Relaxed structures: Fm-3m PtSn2(111) on P21/c Co2Al9(101)

7 cells of PtSn2(111) on 2 of Co2Al9(101), with [12-3] along [010]; the film is strained by +4.0% and +2.9% in the plane and −3.8% along its normal. The learned potential PET-MAD placed the film on the substrate, for up to three pairs of terminations. DFT then relaxed up to 6 Å on each side of the interface, with the rest of the substrate held and the rest of the film rigid, and the same atoms of each slab alone.

The interface (90 Al, 20 Co, 28 Pt and 56 Sn atoms), relaxed in r2SCAN+rVV10:
194
Lattice="-12.4311 0 0 -6.2156 -10.8744 0 0 0 38.4" pbc="T T F"
Al -13.8 -9.55 6.739
Al -7.584 -9.55 6.739
Al -12.496 -1.086 7.036
Al -6.281 -1.086 7.036
Al -14.651 -6.212 7.174
Al -8.436 -6.212 7.174
Al -16.179 -8.368 7.35
Al -9.964 -8.368 7.35
Al -13.165 -3.656 7.431
Al -6.95 -3.656 7.431
Al -9.7 -0.164 7.647
Al -3.484 -0.164 7.647
Al -10.98 -5.437 7.737
Al -4.764 -5.437 7.737
Al -10.427 -2.767 7.876
Al -4.211 -2.767 7.876
Co -17.975 -9.897 7.973
Co -11.76 -9.897 7.973
Al -12.457 -7.715 8.282
Al -6.241 -7.715 8.282
Co -13.122 -5.57 8.868
Co -6.906 -5.57 8.868
Al -8.11 -1.857 9.057
Al -1.894 -1.857 9.057
Al -13.719 -9.949 9.408
Al -7.503 -9.949 9.408
Al -9.019 -4.503 9.377
Al -2.804 -4.503 9.377
Al -14.819 -7.267 9.719
Al -8.603 -7.267 9.719
Al -11.719 -0.893 9.662
Al -5.504 -0.893 9.662
Al -16.909 -9.033 9.986
Al -10.693 -9.033 9.986
Al -12.158 -3.598 10.044
Al -5.942 -3.598 10.044
Al -11.249 -6.279 10.325
Al -5.034 -6.279 10.325
Co -10.033 -2.557 10.375
Co -3.817 -2.557 10.375
Al -9.331 -0.378 10.905
Al -3.115 -0.378 10.905
Co -14.816 -9.072 11.337
Co -8.6 -9.072 11.337
Al -13.614 -5.429 11.375
Al -7.398 -5.429 11.375
Al -12.669 -8.063 11.706
Al -6.454 -8.063 11.706
Al -8.012 -2.624 11.724
Al -1.796 -2.624 11.724
Al -10.029 -4.415 11.987
Al -3.813 -4.415 11.987
Al -13.137 -10.726 12.065
Al -6.921 -10.726 12.065
Al -11.118 -1.656 12.348
Al -4.902 -1.656 12.348
Al -15.768 -7.092 12.389
Al -9.553 -7.092 12.389
Al -16.747 -9.72 12.679
Al -10.504 -9.717 12.689
Co -11.718 -6.051 12.744
Co -5.496 -6.055 12.718
Al -12.434 -3.872 13.23
Al -6.24 -3.889 13.249
Al -14.327 -8.904 13.724
Co -13.151 -1.691 13.674
Co -6.945 -1.698 13.672
Al -8.112 -8.894 13.763
Al -9.085 -0.678 14.017
Al -7.623 -6.071 14.059
Al -13.77 -6.034 14.115
Al -2.851 -0.675 14.073
Al -11.735 -7.886 14.307
Al -5.509 -7.891 14.316
Al -8.628 -3.372 14.542
Al -2.405 -3.341 14.49
Al -12.135 -10.622 14.707
Al -4.448 -5.155 14.721
Al -18.377 -10.608 14.773
Al -10.685 -5.16 14.785
Co -10.015 -9.569 15.104
Co -16.238 -9.541 15.072
Al -11.228 -2.396 15.068
Al -5.01 -2.404 15.062
Al -15.495 -7.366 15.522
Al -9.378 -7.404 15.625
Al -7.362 -1.541 16.126
Co -8.668 -5.253 16.193
Co -14.895 -5.186 16.157
Al -1.168 -1.497 16.188
Al -14.143 -9.606 16.333
Al -7.958 -9.603 16.474
Al -6.875 -6.925 16.491
Al -12.746 -4.097 16.509
Al -6.488 -4.176 16.557
Al -9.963 -0.587 16.655
Al -11.351 -8.732 16.845
Al -3.829 -0.513 16.753
Al -17.321 -8.656 17.024
Al -13.235 -6.743 16.971
Al -3.376 -3.226 17.229
Al -4.541 -5.963 17.339
Al -10.716 -5.941 17.448
Al -9.434 -3.281 17.392
Co -5.432 -2.171 17.404
Co -11.635 -2.124 17.393
Al -18.444 -10.813 17.954
Al -6.229 -0.05 17.989
Co -13.198 -8.712 18.306
Co -6.824 -8.524 18.316
Sn -7.862 -6.048 18.824
Sn -15.466 -9.863 18.901
Sn -14.93 -5.316 18.992
Sn -8.518 -10.749 19.223
Sn -11.513 -3.625 19.349
Pt -4.317 -7.476 19.399
Pt -12.443 -6.159 19.53
Sn -6.669 -2.415 19.515
Sn -11.183 -8.598 19.688
Pt -3.99 -3.105 19.83
Pt -8.879 -3.751 19.994
Pt -8.664 -8.227 20.248
Pt -12.242 -1.056 20.158
Pt -13.269 -10.568 20.338
Sn -5.531 -5.24 20.634
Sn -6.154 -9.225 20.756
Sn -14.282 -7.898 20.794
Sn -13.97 -2.924 20.919
Sn -9.472 -1.295 20.89
Sn -10.074 -6.007 20.991
Sn -4.591 -0.576 21
Sn -12.754 -5.759 22.629
Sn -4.654 -7.372 22.695
Sn -8.273 -4.093 22.694
Sn -9.135 -8.88 22.791
Sn -4.001 -2.892 22.767
Sn -11.967 -1.091 22.846
Sn -13.589 -10.489 22.952
Pt -6.48 -9.36 23.631
Pt -14.479 -7.838 23.591
Pt -5.719 -4.876 23.572
Pt -13.686 -3.258 23.614
Pt -9.268 -1.621 23.641
Pt -10.096 -6.286 23.683
Pt -4.661 -0.134 23.676
Sn -16.292 -9.95 24.461
Sn -11.852 -8.397 24.461
Sn -7.413 -6.844 24.461
Sn -15.404 -5.29 24.461
Sn -10.964 -3.737 24.461
Sn -6.525 -2.183 24.461
Sn -2.085 -0.63 24.461
Sn -6.531 -9.428 26.363
Sn -14.523 -7.874 26.363
Sn -10.083 -6.321 26.363
Sn -5.643 -4.767 26.363
Sn -13.635 -3.214 26.363
Sn -9.195 -1.66 26.363
Sn -4.755 -0.107 26.363
Pt -16.296 -9.948 27.207
Pt -11.857 -8.395 27.207
Pt -7.417 -6.841 27.207
Pt -15.408 -5.288 27.207
Pt -10.969 -3.734 27.207
Pt -6.529 -2.181 27.207
Pt -2.089 -0.627 27.207
Sn -13.63 -10.469 28.029
Sn -9.19 -8.915 28.029
Sn -4.75 -7.362 28.029
Sn -12.742 -5.808 28.029
Sn -8.302 -4.255 28.029
Sn -3.862 -2.701 28.029
Sn -11.854 -1.148 28.029
Sn -16.307 -9.934 30.003
Sn -11.867 -8.381 30.003
Sn -7.427 -6.827 30.003
Sn -15.419 -5.274 30.003
Sn -10.979 -3.72 30.003
Sn -6.539 -2.167 30.003
Sn -2.099 -0.614 30.003
Pt -13.634 -10.453 30.705
Pt -9.195 -8.9 30.705
Pt -4.755 -7.346 30.705
Pt -12.746 -5.793 30.705
Pt -8.307 -4.239 30.705
Pt -3.867 -2.686 30.705
Pt -11.858 -1.132 30.705
Sn -6.531 -9.418 31.741
Sn -14.522 -7.864 31.741
Sn -10.082 -6.311 31.741
Sn -5.643 -4.757 31.741
Sn -13.634 -3.204 31.741
Sn -9.195 -1.65 31.741
Sn -4.755 -0.097 31.741

The strained slab of Fm-3m PtSn2(111) alone (28 Pt and 56 Sn atoms), relaxed in r2SCAN+rVV10:
84
Lattice="-12.4311 0 0 -6.2156 -10.8744 0 0 0 25.92" pbc="T T F"
Sn -16.284 -9.94 6.673
Sn -11.845 -8.387 6.673
Sn -7.406 -6.833 6.672
Sn -15.397 -5.279 6.673
Sn -10.956 -3.726 6.673
Sn -6.517 -2.172 6.673
Sn -2.078 -0.62 6.673
Pt -13.634 -10.454 7.689
Pt -9.195 -8.9 7.689
Pt -4.755 -7.347 7.689
Pt -12.747 -5.793 7.689
Pt -8.307 -4.24 7.689
Pt -3.867 -2.687 7.689
Pt -11.859 -1.133 7.689
Sn -6.525 -9.428 8.358
Sn -14.517 -7.875 8.358
Sn -10.077 -6.321 8.358
Sn -5.638 -4.768 8.358
Sn -13.629 -3.214 8.358
Sn -9.189 -1.661 8.358
Sn -4.749 -0.107 8.358
Sn -13.641 -10.466 10.346
Sn -9.201 -8.912 10.346
Sn -4.762 -7.359 10.345
Sn -12.753 -5.805 10.346
Sn -8.314 -4.252 10.345
Sn -3.874 -2.698 10.346
Sn -11.865 -1.145 10.346
Pt -6.536 -9.437 11.139
Pt -14.527 -7.883 11.139
Pt -10.088 -6.33 11.139
Pt -5.648 -4.776 11.139
Pt -13.639 -3.223 11.139
Pt -9.2 -1.669 11.139
Pt -4.76 -0.116 11.139
Sn -16.296 -9.959 12.009
Sn -11.856 -8.406 12.009
Sn -7.416 -6.852 12.009
Sn -15.408 -5.299 12.009
Sn -10.968 -3.746 12.009
Sn -6.528 -2.192 12.009
Sn -2.089 -0.638 12.009
Sn -6.535 -9.437 13.911
Sn -14.526 -7.883 13.911
Sn -10.087 -6.33 13.911
Sn -5.647 -4.776 13.911
Sn -13.638 -3.223 13.911
Sn -9.199 -1.669 13.911
Sn -4.759 -0.116 13.911
Pt -16.3 -9.957 14.755
Pt -11.86 -8.404 14.755
Pt -7.42 -6.85 14.755
Pt -15.412 -5.297 14.755
Pt -10.972 -3.743 14.755
Pt -6.532 -2.19 14.755
Pt -2.093 -0.636 14.755
Sn -13.633 -10.478 15.577
Sn -9.194 -8.924 15.577
Sn -4.754 -7.371 15.577
Sn -12.746 -5.817 15.577
Sn -8.306 -4.264 15.577
Sn -3.866 -2.71 15.577
Sn -11.858 -1.157 15.577
Sn -16.31 -9.943 17.551
Sn -11.87 -8.39 17.551
Sn -7.431 -6.836 17.551
Sn -15.422 -5.283 17.551
Sn -10.982 -3.729 17.551
Sn -6.543 -2.176 17.551
Sn -2.103 -0.622 17.551
Pt -13.638 -10.462 18.253
Pt -9.198 -8.909 18.253
Pt -4.759 -7.355 18.253
Pt -12.75 -5.802 18.253
Pt -8.31 -4.248 18.253
Pt -3.871 -2.695 18.253
Pt -11.862 -1.141 18.253
Sn -6.534 -9.426 19.289
Sn -14.526 -7.873 19.289
Sn -10.086 -6.319 19.289
Sn -5.646 -4.766 19.289
Sn -13.638 -3.212 19.289
Sn -9.198 -1.659 19.289
Sn -4.759 -0.105 19.289

The interface (90 Al, 20 Co, 28 Pt and 56 Sn atoms), relaxed in r2SCAN+rVV10:
194
Lattice="-12.4311 0 0 -6.2156 -10.8744 0 0 0 38.4" pbc="T T F"
Al -9.249 -4.188 6.513
Al -3.034 -4.188 6.513
Co -8.516 -2.074 7.149
Co -2.301 -2.074 7.149
Al -13.796 -9.359 7.2
Al -7.58 -9.359 7.2
Al -14.465 -6.417 7.528
Al -8.249 -6.417 7.528
Al -12.68 -0.977 7.46
Al -6.464 -0.977 7.46
Al -16.242 -8.37 7.802
Al -10.027 -8.37 7.802
Al -13.115 -3.681 7.812
Al -6.899 -3.681 7.812
Al -9.709 -0.131 7.857
Al -3.493 -0.131 7.857
Al -10.994 -5.528 8.115
Al -4.778 -5.528 8.115
Al -10.499 -2.714 8.323
Al -4.284 -2.714 8.323
Co -17.978 -9.909 8.425
Co -11.763 -9.909 8.425
Al -12.407 -7.73 8.867
Al -6.192 -7.73 8.867
Co -13.124 -5.579 9.343
Co -6.909 -5.579 9.343
Al -8.152 -1.857 9.46
Al -1.937 -1.857 9.46
Al -9.038 -4.527 9.759
Al -2.822 -4.527 9.759
Al -13.723 -9.946 9.855
Al -7.507 -9.946 9.855
Al -11.715 -0.896 10.081
Al -5.5 -0.896 10.081
Al -14.834 -7.253 10.159
Al -8.618 -7.253 10.159
Al -16.888 -9.055 10.439
Al -10.672 -9.055 10.439
Al -12.176 -3.583 10.453
Al -5.961 -3.583 10.453
Al -11.225 -6.232 10.774
Al -5.009 -6.232 10.774
Co -10.038 -2.574 10.818
Co -3.823 -2.574 10.818
Al -9.329 -0.383 11.314
Al -3.114 -0.383 11.314
Co -14.816 -9.067 11.78
Co -8.6 -9.067 11.78
Al -13.617 -5.417 11.81
Al -7.401 -5.417 11.81
Al -12.661 -8.05 12.102
Al -6.445 -8.05 12.102
Al -8.01 -2.611 12.143
Al -1.795 -2.611 12.143
Al -10.029 -4.415 12.427
Al -3.813 -4.415 12.427
Al -13.137 -10.726 12.504
Al -6.921 -10.726 12.504
Al -15.764 -7.094 12.826
Al -9.537 -7.076 12.835
Al -11.128 -1.652 12.773
Al -4.88 -1.646 12.812
Al -16.721 -9.715 13.141
Al -10.487 -9.674 13.148
Co -11.711 -6.096 13.158
Co -5.48 -6.07 13.192
Al -12.428 -3.889 13.584
Al -6.221 -3.872 13.636
Co -13.151 -1.709 14.118
Co -6.944 -1.664 14.121
Al -14.334 -8.931 14.248
Al -8.104 -8.877 14.204
Al -13.785 -6.084 14.512
Al -7.552 -6.077 14.513
Al -9.098 -0.694 14.478
Al -2.817 -0.623 14.59
Al -5.5 -7.881 14.814
Al -2.471 -3.308 14.773
Al -11.767 -7.875 14.865
Al -8.566 -3.36 14.947
Al -10.559 -5.196 15.029
Al -18.426 -10.587 15.126
Al -12.122 -10.555 15.107
Al -4.427 -5.174 15.172
Al -11.13 -2.41 15.403
Al -5.05 -2.304 15.457
Co -16.25 -9.615 15.616
Co -10.026 -9.51 15.695
Al -9.3 -7.346 16.042
Al -15.524 -7.412 16.121
Al -12.839 -4.059 16.404
Co -14.865 -5.173 16.518
Co -8.589 -5.228 16.556
Al -7.387 -1.466 16.572
Al -0.954 -1.471 16.706
Al -7.963 -9.661 16.929
Al -6.442 -4.108 16.904
Al -6.751 -6.722 17.146
Al -10.163 -0.713 17.082
Al -13.138 -6.807 17.221
Al -5.305 -8.979 17.289
Al -3.388 -3.169 17.316
Al -3.881 -0.461 17.262
Al -11.28 -8.634 17.583
Al -14.849 -9.396 17.662
Al -10.851 -5.064 17.651
Al -9.024 -3.234 17.814
Co -11.518 -2.579 17.802
Co -5.424 -2.1 17.798
Al -4.261 -5.751 17.956
Sn -12.645 -10.718 18.655
Pt -7.055 -8.536 18.979
Sn -8.782 -6.261 19.117
Sn -13.732 -4.761 19.102
Pt -11.573 -6.8 19.333
Sn -1.837 -0.425 19.338
Sn -16.745 -8.102 19.706
Sn -5.583 -3.635 19.701
Sn -10.119 -1.64 19.792
Pt -14.917 -10.098 20.147
Pt -4.461 -0.961 20.154
Pt -8.294 -3.71 20.337
Pt -12.719 -2.5 20.295
Pt -3.677 -5.562 20.41
Sn -10.024 -9.042 20.725
Sn -13.919 -7.561 20.868
Sn -10.918 -4.523 21.003
Sn -18.129 -10.469 21.116
Sn -6.432 -6.2 21.117
Sn -2.859 -2.982 21.178
Sn -7.208 -1.319 21.175
Sn -15.221 -10.093 22.911
Sn -7.408 -8.632 22.927
Sn -11.652 -7.071 22.885
Sn -4.545 -0.787 22.899
Sn -8.176 -3.955 23.024
Sn -12.569 -2.401 22.986
Sn -3.673 -5.578 23.071
Pt -9.994 -9.106 23.83
Pt -14.29 -7.563 23.838
Pt -10.853 -4.512 23.84
Pt -17.905 -10.677 23.858
Pt -6.402 -6.034 23.872
Pt -2.84 -2.926 23.881
Pt -7.25 -1.338 23.876
Sn -12.601 -9.646 24.669
Sn -17.041 -8.093 24.669
Sn -9.05 -6.54 24.669
Sn -13.489 -4.986 24.669
Sn -5.498 -3.433 24.669
Sn -9.938 -1.879 24.669
Sn -1.946 -0.326 24.669
Sn -17.923 -10.677 26.571
Sn -9.931 -9.124 26.571
Sn -14.371 -7.57 26.571
Sn -6.379 -6.017 26.571
Sn -10.819 -4.463 26.571
Sn -2.828 -2.91 26.571
Sn -7.267 -1.356 26.571
Pt -12.597 -9.644 27.415
Pt -17.037 -8.091 27.415
Pt -9.046 -6.537 27.415
Pt -13.485 -4.984 27.415
Pt -5.494 -3.43 27.415
Pt -9.934 -1.877 27.415
Pt -1.942 -0.323 27.415
Sn -15.264 -10.165 28.237
Sn -7.272 -8.611 28.237
Sn -11.712 -7.058 28.237
Sn -3.72 -5.504 28.237
Sn -8.16 -3.951 28.237
Sn -12.6 -2.397 28.237
Sn -4.608 -0.844 28.237
Sn -12.587 -9.63 30.211
Sn -17.027 -8.077 30.211
Sn -9.035 -6.524 30.211
Sn -13.475 -4.97 30.211
Sn -5.483 -3.416 30.211
Sn -9.923 -1.863 30.211
Sn -1.932 -0.309 30.211
Pt -15.259 -10.149 30.913
Pt -7.268 -8.596 30.913
Pt -11.707 -7.042 30.913
Pt -3.716 -5.489 30.913
Pt -8.156 -3.935 30.913
Pt -12.595 -2.382 30.913
Pt -4.604 -0.828 30.913
Sn -17.923 -10.667 31.949
Sn -9.932 -9.114 31.949
Sn -14.371 -7.56 31.949
Sn -6.38 -6.007 31.949
Sn -10.819 -4.453 31.949
Sn -2.828 -2.9 31.949
Sn -7.268 -1.346 31.949

The interface (90 Al, 20 Co, 28 Pt and 56 Sn atoms), relaxed in r2SCAN+rVV10:
194
Lattice="-12.4311 0 0 -6.2156 -10.8744 0 0 0 38.4" pbc="T T F"
Co -8.288 -1.691 6.645
Co -2.072 -1.691 6.645
Al -13.838 -10.061 6.712
Al -7.623 -10.061 6.712
Al -12.252 -1.224 6.913
Al -6.036 -1.224 6.913
Al -14.802 -6.154 7.119
Al -8.586 -6.154 7.119
Al -13.369 -3.697 7.21
Al -7.154 -3.697 7.21
Al -16.128 -8.427 7.321
Al -9.912 -8.427 7.321
Al -11.094 -5.42 7.634
Al -4.878 -5.42 7.634
Al -10.181 -2.88 7.611
Al -3.965 -2.88 7.611
Al -9.813 -0.213 7.604
Al -3.597 -0.213 7.604
Co -17.982 -9.917 7.933
Co -11.766 -9.917 7.933
Al -12.534 -7.746 8.023
Al -6.319 -7.746 8.023
Co -13.172 -5.593 8.74
Co -6.957 -5.593 8.74
Al -8.033 -1.818 8.95
Al -1.817 -1.818 8.95
Al -13.623 -9.883 9.421
Al -7.407 -9.883 9.421
Al -9.057 -4.554 9.358
Al -2.841 -4.554 9.358
Al -14.81 -7.278 9.646
Al -8.595 -7.278 9.646
Al -11.7 -0.916 9.6
Al -5.484 -0.916 9.6
Al -12.137 -3.589 9.801
Al -5.922 -3.589 9.801
Al -16.932 -9.006 9.915
Al -10.717 -9.006 9.915
Al -11.276 -6.296 10.213
Al -5.06 -6.296 10.213
Co -10.003 -2.561 10.263
Co -3.787 -2.561 10.263
Al -9.321 -0.366 10.777
Al -3.106 -0.366 10.777
Co -14.821 -9.061 11.27
Co -8.605 -9.061 11.27
Al -13.588 -5.405 11.279
Al -7.372 -5.405 11.279
Al -12.674 -8.055 11.642
Al -6.459 -8.055 11.642
Al -7.999 -2.625 11.615
Al -1.784 -2.625 11.615
Al -10.029 -4.415 11.902
Al -3.813 -4.415 11.902
Al -13.137 -10.726 11.979
Al -6.921 -10.726 11.979
Al -15.773 -7.071 12.292
Al -9.564 -7.064 12.278
Al -11.118 -1.656 12.262
Al -4.902 -1.656 12.262
Al -16.746 -9.708 12.586
Al -10.496 -9.678 12.627
Co -11.715 -6.075 12.661
Co -5.496 -6.061 12.662
Al -12.438 -3.905 13.137
Al -6.217 -3.899 13.146
Co -6.915 -1.698 13.537
Co -13.173 -1.709 13.586
Al -14.349 -8.873 13.655
Al -8.154 -8.808 13.751
Al -9.079 -0.677 13.883
Al -13.78 -6.111 14.044
Al -2.862 -0.628 14.015
Al -7.609 -6.077 14.052
Al -5.455 -7.867 14.21
Al -8.622 -3.349 14.302
Al -11.68 -7.862 14.362
Al -2.445 -3.348 14.374
Al -18.425 -10.585 14.595
Al -12.131 -10.554 14.576
Al -10.633 -5.211 14.639
Al -4.357 -5.208 14.59
Al -11.176 -2.39 14.886
Co -16.271 -9.575 15.018
Al -4.958 -2.445 14.963
Co -10.036 -9.499 15.183
Al -15.426 -7.493 15.677
Al -9.337 -7.294 15.876
Al -7.224 -1.526 15.888
Co -8.66 -5.071 15.999
Co -14.881 -5.267 16.113
Al -1.169 -1.556 16.073
Al -14.171 -9.833 16.174
Al -12.866 -4.078 16.154
Al -6.475 -4.198 16.309
Al -7.989 -9.669 16.403
Al -10.128 -0.528 16.52
Al -12.883 -6.757 16.637
Al -3.991 -0.586 16.591
Al -5.345 -8.713 16.726
Al -9.171 -2.96 17.023
Al -4.514 -5.95 17.217
Al -3.336 -3.288 17.234
Co -11.541 -2.33 17.215
Al -10.867 -8.93 17.402
Al -7.192 -6.507 17.422
Al -10.785 -4.912 17.414
Co -5.471 -2.276 17.365
Al -12.419 -0.16 17.914
Al -7.123 -0.758 18.301
Sn -13.396 -8.848 18.631
Sn -14.306 -5.245 18.874
Sn -9.778 -6.836 19.1
Sn -2.792 -0.338 19.143
Sn -6.377 -3.722 19.216
Sn -5.325 -8.331 19.413
Sn -10.767 -2.051 19.542
Pt -3.704 -2.887 19.81
Pt -11.585 -4.713 19.926
Pt -10.829 -9.217 19.992
Pt -7.207 -6.346 20.009
Pt -15.171 -7.63 20.21
Pt -6.386 -10.865 20.328
Pt -8.19 -1.735 20.271
Sn -13.542 -2.626 20.84
Sn -5.499 -0.914 20.84
Sn -15.874 -10.299 20.949
Sn -4.473 -5.564 20.851
Sn -8.971 -4.297 20.935
Sn -8.119 -8.815 21.005
Sn -12.493 -7.127 20.977
Sn -3.706 -2.978 22.69
Sn -10.793 -9.268 22.786
Sn -7.154 -6.196 22.798
Sn -11.668 -4.564 22.763
Sn -15.205 -7.68 22.886
Sn -8.076 -1.542 22.938
Sn -6.287 -10.837 22.967
Pt -16.044 -10.296 23.705
Pt -8.125 -8.737 23.719
Pt -12.51 -7.182 23.711
Pt -4.52 -5.57 23.663
Pt -8.964 -4.153 23.692
Pt -13.476 -2.552 23.668
Pt -5.42 -0.957 23.678
Sn -13.41 -9.785 24.521
Sn -5.418 -8.231 24.521
Sn -9.858 -6.678 24.521
Sn -14.297 -5.124 24.521
Sn -6.306 -3.571 24.521
Sn -10.746 -2.017 24.521
Sn -2.754 -0.464 24.521
Sn -16.08 -10.308 26.423
Sn -8.088 -8.754 26.423
Sn -12.528 -7.201 26.423
Sn -4.537 -5.647 26.423
Sn -8.976 -4.094 26.423
Sn -13.416 -2.54 26.423
Sn -5.425 -0.987 26.423
Pt -13.414 -9.787 27.267
Pt -5.422 -8.234 27.267
Pt -9.862 -6.68 27.267
Pt -14.302 -5.127 27.267
Pt -6.31 -3.573 27.267
Pt -10.75 -2.02 27.267
Pt -2.758 -0.466 27.267
Sn -6.308 -10.82 28.089
Sn -10.747 -9.267 28.089
Sn -15.187 -7.713 28.089
Sn -7.196 -6.16 28.089
Sn -11.635 -4.606 28.089
Sn -3.644 -3.052 28.089
Sn -8.083 -1.499 28.089
Sn -13.424 -9.801 30.063
Sn -5.433 -8.247 30.063
Sn -9.872 -6.694 30.063
Sn -14.312 -5.14 30.063
Sn -6.321 -3.587 30.063
Sn -10.76 -2.033 30.063
Sn -2.769 -0.48 30.063
Pt -6.312 -10.836 30.765
Pt -10.752 -9.282 30.765
Pt -15.191 -7.729 30.765
Pt -7.2 -6.175 30.765
Pt -11.64 -4.622 30.765
Pt -3.648 -3.068 30.765
Pt -8.088 -1.515 30.765
Sn -16.079 -10.318 31.801
Sn -8.088 -8.764 31.801
Sn -12.528 -7.211 31.801
Sn -4.536 -5.657 31.801
Sn -8.976 -4.104 31.801
Sn -13.415 -2.55 31.801
Sn -5.424 -0.997 31.801
